Relaxed structures: amorphous As5Te50Se45

A learned potential made each cell by melting and quenching, and DFT then relaxed it at 0 K.

A cell of the glass, with its volume free (As4Se44Te49), relaxed in r2SCAN+rVV10:
97
Lattice="14.7378 0 0 0 14.7378 0 0 0 14.7378" pbc="T T T"
Te 8.005 0.52 0.141
Se 10.258 5.852 0.495
Se 9.113 3.065 0.636
Te 7.116 7.673 0.585
Te 11.951 3.557 0.679
Se 3.195 5.539 0.698
Te 9.098 9.558 0.68
Te 12.85 0.535 0.8
Te 5.664 4.55 1.646
As 0.441 8.929 1.803
Te 11.939 11.35 1.823
Se 2.016 0.112 2.135
Se 12.763 8.895 2.096
Te 7.324 11.938 2.122
Te 1.054 12.47 2.209
Se 3.91 9.103 2.431
Te 4.536 11.596 2.373
Te 10.624 14.538 2.401
Se 0.54 6.605 2.626
Te 8.014 3.345 2.895
Se 11.982 3.727 3.16
Te 14.698 0.939 3.673
Te 3.648 4.049 3.869
Te 7.628 8.215 4.096
Se 14.43 3.628 4.23
Se 6.063 14.683 4.215
Se 11.185 11.455 4.503
Se 11.765 13.751 4.616
Te 10.261 7.966 4.702
Se 3.358 8.612 4.663
Se 8.22 0.635 4.797
Te 14.158 6.584 4.909
Se 1.271 9.633 5.001
Se 5.72 3.927 5.39
Se 1.783 11.958 5.479
Se 1.561 0.483 5.684
Te 7.671 11.384 5.822
Se 4.84 0.985 5.906
Te 6.317 6.444 5.864
Te 8.977 4.463 6.04
Se 5.131 11.517 5.977
Se 10.905 2.591 6.113
Te 1.767 3.624 6.12
Se 1.253 6.12 6.655
Se 12.783 10.063 6.724
Te 8.47 13.817 6.925
Te 14.141 0.957 7.184
Te 10.436 9.136 7.284
Se 13.506 13.18 7.367
Te 1.067 12.168 7.919
Se 3.747 8.489 8.126
Te 5.695 0.007 8.249
Te 4.374 10.933 8.37
Te 11.441 2.124 8.545
Te 11.893 6.45 8.477
Te 14.067 8.631 8.584
Te 9.119 5.292 8.719
Se 7.679 3.044 8.78
Se 7.644 8.636 8.834
Se 3.226 0.778 8.934
Se 3.122 4.917 9.015
Te 13.369 4.068 9.173
Te 5.65 7.144 9.335
Se 11.276 11.146 9.77
Te 7.431 11.106 9.994
Te 3.421 2.713 10.54
As 8.892 0.327 10.639
As 12.911 9.684 10.809
Se 7.608 2.35 11.012
Se 2.637 6.172 11.031
Se 6.955 13.742 11.029
Te 0.05 1.002 11.089
Te 12.511 14.211 11.052
Te 0.107 6.444 11.234
Se 0.012 11.174 11.155
Te 9.586 10.97 11.71
Se 9.869 7.525 11.784
Se 3.146 9.9 11.834
Te 9.34 5.07 11.893
Se 6.712 5.247 12.316
Se 13.973 4.313 12.448
Se 4.372 0.673 12.51
Te 6.262 7.704 12.656
Te 4.951 11.438 12.724
Te 10.306 0.297 12.884
Te 2.86 13.412 13.041
As 13.938 12.505 13.05
Te 2.959 7.95 13.645
Se 12.073 11.246 13.748
Te 0.782 0.83 13.763
Te 2.61 3.492 14.063
Te 11.17 7.917 14.147
Se 0.445 8.116 14.238
Se 7.383 12.722 14.404
Se 1.101 11.446 14.643
Te 5.166 2.129 14.661
Se 14.656 4.391 14.712

A cell of the glass, with its volume free (As6Se45Te50), relaxed in r2SCAN+rVV10:
101
Lattice="14.8977 0 0 0 14.8977 0 0 0 14.8977" pbc="T T T"
Se 8.55 10.997 0.143
Se 10.668 0.747 0.253
Te 6.532 5.431 0.275
Se 11.656 8.515 0.335
As 13.965 2.196 0.418
Te 10.252 3.195 0.416
Te 5.026 1.808 0.655
Se 1.093 3.411 0.753
Se 8.747 6.715 0.838
Se 13.217 12.596 1.021
Te 0.02 6.268 1.123
Se 7.973 12.949 1.292
Te 13.965 8.928 1.362
Se 5.593 9.382 1.696
As 4.133 7.444 2.124
Se 1.204 14.496 2.117
Te 7.303 1.337 2.229
Se 4.122 3.594 2.442
Se 13.355 2.374 2.748
Se 4.434 12.839 2.804
Te 11.497 0.513 2.96
Se 2.281 8.796 2.985
Se 9.676 12.84 2.995
Se 8.559 7.213 3.094
Te 12.054 5.391 3.193
Te 6.288 4.737 3.286
Te 14.071 13.364 3.45
Te 7.276 9.556 3.584
Te 3.036 14.793 3.843
Se 0.925 11.416 4.029
Te 0.886 6.862 4.068
Te 9.954 3.761 4.256
Se 4.903 6.696 4.256
Te 11.511 7.831 4.297
Te 1.534 2.85 4.63
Se 12.129 11.598 4.58
Te 6.042 1.258 4.736
Te 5.282 11.752 4.925
Te 8.606 12.956 5.346
Se 8.37 0.593 5.589
Se 3.848 9.673 5.794
Te 11.864 1.069 5.874
Te 13.846 7.882 5.858
Se 3.479 3.723 6.019
Te 14.305 3.677 6.413
Te 9.124 5.207 6.422
Te 0.57 10.854 6.469
Se 9.103 9.482 6.644
As 12.927 11.965 6.719
Te 14.012 14.451 6.714
As 7.07 8.158 6.91
Se 2.137 12.892 7.192
Se 2.07 7.081 7.522
Te 5.438 10.055 7.778
Te 11.395 4.996 7.945
Se 5.176 0.734 8.081
Te 3.335 2.588 8.312
Te 0.778 4.921 8.399
Se 10.101 13.558 8.433
Te 7.461 1.961 8.466
Te 5.563 5.427 8.714
Se 12.884 8.142 8.923
Se 7.911 13.171 8.878
Te 11.052 2.421 8.971
Se 7.526 7.103 9.038
Te 9.941 9.765 9.044
Se 1.865 12.815 9.486
Te 3.415 6.943 9.673
Te 13.559 10.474 9.834
Se 2.623 10.561 9.842
Se 7.9 10.931 9.945
Se 14.615 0.839 10.152
Se 7.057 3.278 10.577
Se 10.921 14.474 10.596
Se 5.161 12.781 10.69
Se 3.225 0.876 11.227
Te 12.677 6.98 11.322
As 5.539 0.179 11.386
Te 14.479 3.077 11.404
Te 0.81 9.712 11.413
Te 11.693 3.009 11.645
Te 10.132 6.008 11.737
Te 13.941 14.008 11.907
Te 5.508 9.283 12.126
Te 8.875 14.684 12.133
Se 3.215 4.075 12.182
Se 8.54 2.292 12.287
Se 6.946 6.059 12.601
Te 8.485 8.186 12.617
As 6.247 11.844 12.655
Te 11.537 9.714 12.975
Te 1.514 13.546 13.132
Se 0.317 6.464 13.404
Te 2.371 1.949 13.524
Te 2.863 6.155 13.529
Se 10.324 11.909 13.708
Se 5.951 14.556 13.749
Te 3.469 9.663 13.964
Se 4.512 12.206 14.26
Se 12.52 4.034 14.413
Te 0.16 11.504 14.537

A cell of the glass, with its volume free (As4Se45Te50), relaxed in r2SCAN+rVV10:
99
Lattice="14.8297 0 0 0 14.8297 0 0 0 14.8297" pbc="T T T"
Se 1.409 9.324 0.048
Te 7.284 0.066 0.156
Se 11.597 6.206 0.193
Te 11.886 1.273 0.356
Se 5.925 4.596 0.39
Te 9.773 12.467 0.424
Te 13.912 7.917 0.498
Se 11.555 10.494 0.466
Te 3.103 1.976 1.037
Te 8.506 8.938 1.154
Te 1.288 13.367 1.159
Te 14.433 3.836 1.37
Te 5.888 12.724 1.41
Se 1.513 5.569 1.509
Te 5.717 8.505 1.47
Se 11.083 14.08 1.856
Se 9.568 3.979 2.118
Te 2.269 8.694 2.321
As 11.027 5.992 2.414
Se 7.954 0.53 2.669
Te 3.321 4.123 2.717
Se 3.485 10.951 3.165
Se 13.074 4.81 3.324
Te 7.387 4.573 3.384
Se 9.439 8.985 3.506
Te 14.658 13.66 3.49
Te 4.184 13.986 3.593
Te 5.942 1.601 3.777
Te 5.609 7.476 3.944
Te 11.551 2.201 4.139
Se 13.48 8.156 4.213
Se 12.746 10.342 4.224
Te 0.809 1.351 4.302
Se 9.472 11.176 4.367
Se 7.141 10.966 4.912
Se 10.124 0.321 5.196
Te 4.219 9.737 5.253
Se 8.082 5.821 5.541
Te 2.256 6.553 5.626
Se 13.523 1.572 5.742
Te 11.669 6.557 5.732
Te 0.598 4.248 5.931
Se 6.918 13.284 5.916
Se 1.266 10.404 6.009
Te 13.924 11.717 6.13
Te 3.005 14.443 6.28
Se 6.667 1.133 6.714
Te 9.788 4.515 6.849
Te 4.03 2.173 6.958
Se 4.269 6.155 7.085
Te 7.26 9.107 7.2
Te 4.977 12.785 7.51
Te 10.397 1.178 7.604
Se 1.695 3.143 7.922
Te 13.364 6.102 7.87
Se 9.276 10.273 8.163
Se 12.78 10.51 8.267
Te 11.508 13.628 8.439
Te 14.303 14.274 8.489
Te 1.956 10.637 8.598
Te 8.427 12.658 8.899
Se 7.245 6.95 8.989
As 4.018 7.742 9.033
Se 6.724 0.618 9.138
Se 1.654 8.16 9.151
Te 7.591 3.05 9.283
Te 11.9 7.595 9.714
Se 3.691 2.073 10.266
Se 0.522 5.126 10.331
As 14.01 10.689 10.332
Se 14.648 13.03 10.669
Te 3.433 14.115 10.702
Te 12.452 3.467 10.788
Se 4.135 6.066 10.778
Te 10.481 5.575 11.033
Te 8.273 8.06 11.02
Te 5.254 10.3 10.976
Se 10.594 1.56 11.15
Se 2.943 11.329 11.33
Se 11.842 11.296 11.509
Te 9.122 12.883 11.624
Se 7.215 3.631 11.675
Se 2.828 3.208 12.095
Se 6.712 13.713 12.188
Se 3.108 7.189 12.519
Te 0.748 5.925 12.658
Te 0.568 1.491 12.807
Se 13.779 7.809 12.77
Se 2.465 14.524 13.03
Te 9.234 2.44 13.076
Se 6.811 7.629 13.089
Te 11.034 9.445 13.059
As 6.406 11.445 13.055
Se 13.172 3.512 13.216
Te 13.065 14.485 13.208
Te 4.838 2.516 13.741
Se 4.393 11.831 14.337
Te 8.009 5.674 14.352
Se 14.182 12.568 14.53

A cell of the glass, with its volume free (As6Se45Te50), relaxed in r2SCAN+rVV10:
101
Lattice="15.0125 0 0 0 15.0125 0 0 0 15.0125" pbc="T T T"
Se 7.439 2 0.136
Te 14.193 9.387 0.107
As 11.969 0.671 0.524
Te 6.535 13.329 0.596
Se 13.223 13.524 0.673
Se 10.788 8.232 0.897
Se 11.916 10.354 0.859
Te 1.982 12.116 0.851
Te 6.115 5.786 1.038
Se 3.22 7.26 1.049
Se 1.81 3.494 1.192
Se 10.18 4.796 1.152
Se 6.958 9.365 1.265
Te 8.968 13.692 1.716
As 9.047 1.448 1.807
Se 13.415 2.112 1.751
Se 3.515 0.454 1.964
Te 1.366 5.869 2.062
As 3.829 2.829 2.313
Se 0.024 8.749 2.38
Se 14.729 14.037 2.449
Te 8.94 8.721 2.615
Te 8.317 5.472 2.711
Se 5.378 12.215 2.665
Te 12.06 5.585 3.048
Te 1.807 10.647 3.145
Se 7.398 2.315 3.323
Se 11.059 0.152 4.041
As 12.822 1.797 4.09
Te 14.48 12.37 4.318
Se 5.493 5.863 4.42
Te 0.871 1.651 4.5
Te 4.891 8.315 4.598
Te 6.097 13.691 4.595
Se 3.366 2.413 4.656
Se 11.495 3.758 4.682
Te 13.77 7.171 5.145
Te 8.216 11.979 5.211
Se 8.175 1.747 5.531
Te 2.303 7.927 5.502
Te 3.54 12.318 5.739
Te 11.146 10.554 5.809
Te 12.212 13.632 5.816
Te 10.502 7.79 6.141
Se 6.373 2.92 6.427
Te 7.237 5.441 6.398
As 1.15 4.644 6.543
Se 0.326 2.366 6.879
Se 8.123 8.245 7.049
Se 1.506 11.285 7.097
Se 14.314 6.035 7.373
Te 13.314 10.785 7.531
Te 11.776 1.752 7.765
Se 2.266 9.15 7.752
Te 7.741 11.392 7.955
Se 6.592 13.895 8.081
Te 11.283 5.413 8.313
Te 4.168 13.452 8.322
Se 9.548 0.75 8.408
Te 3.292 2.121 8.512
Se 2.486 4.646 8.555
Se 8.777 4.812 8.851
Se 5.527 6.397 8.9
Se 5.528 10.24 8.873
Te 10.597 13.29 8.946
Te 5.77 2.44 9.622
Se 12.219 3.361 9.68
Te 11.546 8.073 9.706
Te 14.252 0.166 9.776
As 7.759 6.83 9.752
Te 12.214 11.021 10.092
Se 0.83 6.862 10.209
Se 1.24 13.838 10.362
Se 14.787 8.88 10.775
Se 0.051 2.528 10.925
Te 4.534 7.249 11.185
Te 5.916 11.015 11.228
Te 1.869 10.328 11.295
Se 10.284 14.117 11.406
Se 4.651 13.268 11.471
Se 8.827 9.391 11.916
Te 6.795 14.701 12.013
Se 1.899 1.813 12.104
Se 5.325 1.756 12.077
Se 3.608 5.086 12.112
Te 7.168 5.407 12.084
Se 13.125 5.643 12.229
Te 10.883 7.581 12.368
Te 1.047 5.628 12.45
Te 9.691 4.374 12.596
Te 0.832 12.625 12.617
Te 11.087 12.343 13.046
Te 13.077 1.591 13.23
Te 9.065 1.713 13.191
Se 8.953 11.029 13.603
Te 2.357 8.474 13.851
Te 0.901 0.54 14.138
Te 7.193 7.505 14.197
Te 13.066 4.229 14.326
Se 3.562 0.16 14.659
Te 3.995 10.602 14.712

A cell of the glass, with its volume free (As4Se45Te50), relaxed in r2SCAN+rVV10:
99
Lattice="14.9182 0 0 0 14.9182 0 0 0 14.9182" pbc="T T T"
Te 12.019 4.048 0.048
Se 8.054 3.238 0.545
Te 6.247 14.719 0.557
Se 4.155 1.363 0.85
Te 0.696 5.991 0.978
Te 3.928 6.427 0.998
Se 13.192 10.123 1.128
Se 3.156 11.839 1.096
Se 12.973 6.099 1.256
Se 6.983 11.456 1.422
Te 0.853 13.244 1.545
Te 7.322 8.815 1.564
Se 9.794 2.053 1.656
Te 10.769 9.739 1.75
Se 13.24 14.605 2.161
Te 7.13 4.768 2.361
Se 10.202 12.132 2.735
Te 14.641 2.468 2.825
Te 3.305 8.505 2.814
Te 8.394 0.394 3.036
Te 1.793 4.207 3.42
Te 2.436 14.661 3.372
Se 5.591 3.165 3.631
Se 10.35 6.752 3.611
Te 14.084 10.21 3.61
Se 12.578 3.589 3.762
Se 14.493 7.602 3.931
Te 12.316 12.905 3.913
Te 5.354 10.997 4.323
Se 3.78 6.778 4.637
Se 9.411 4.877 4.697
Se 6.155 7.196 4.837
Te 9.098 8.636 4.823
Se 2.889 10.823 4.939
Te 6.042 13.657 4.98
Te 7.367 2.027 5.164
Se 1.426 13.58 5.477
Te 2.479 2.518 5.624
As 0.909 7.848 5.921
Se 14.385 14.894 5.967
Te 9.952 0.141 6.142
Te 12.273 2.592 6.123
Te 8.433 12.617 6.259
Te 0.058 10.264 6.608
Te 10.866 4.88 6.856
Te 6.527 9.966 7.099
Te 11.509 11.744 7.127
Se 3.359 4.303 7.18
Se 9.731 7.958 7.173
Se 14.618 6.31 7.379
Te 6.667 6.434 7.387
Te 12.16 9.088 7.359
Te 5.907 3.776 7.501
Te 4.412 0.037 7.827
Te 3.7 10.567 7.962
Se 14.28 0.034 8.31
Se 10.195 0.626 8.667
Te 1.342 11.85 9.082
Te 0.272 2.223 9.25
Te 8.914 2.915 9.157
Se 12.749 3.23 9.26
Se 3.161 6.989 9.398
Te 6.635 14.514 9.397
Te 0.653 7.296 9.532
Se 7.132 10.205 9.613
Se 2.907 0.848 9.816
Se 11.615 6.748 9.894
Te 10.177 12.686 9.892
Se 7.665 5.471 9.986
Te 4.796 10.655 10.515
Se 7.005 1.758 10.6
Te 9.275 7.267 10.725
Te 3.739 4.94 10.857
Te 2.382 13.521 11.016
Se 10.541 10.507 11.212
Se 13.119 13.12 11.238
Te 12.51 4.758 11.332
Se 14.266 9.995 11.596
Te 11.475 0.861 12.077
Se 9.441 14.146 12.065
Se 5.203 6.184 12.513
As 12.428 11.214 12.587
Se 7.212 12.187 12.598
Se 10.056 2.649 13.097
Te 5.133 13.648 13.061
Se 14.828 8.372 13.162
Te 14.635 13.926 13.25
Te 3.422 1.682 13.276
Se 10.584 5.552 13.383
Se 0.899 4.993 13.564
As 3.478 7.53 13.581
Te 0.814 2.414 13.697
Se 4.769 9.563 13.816
As 2.809 11.049 13.802
Te 8.196 8.194 13.986
Se 10.751 7.797 14.337
Se 12.536 14.877 14.485
Te 8.681 12.465 14.709
Se 1.162 9.58 14.825
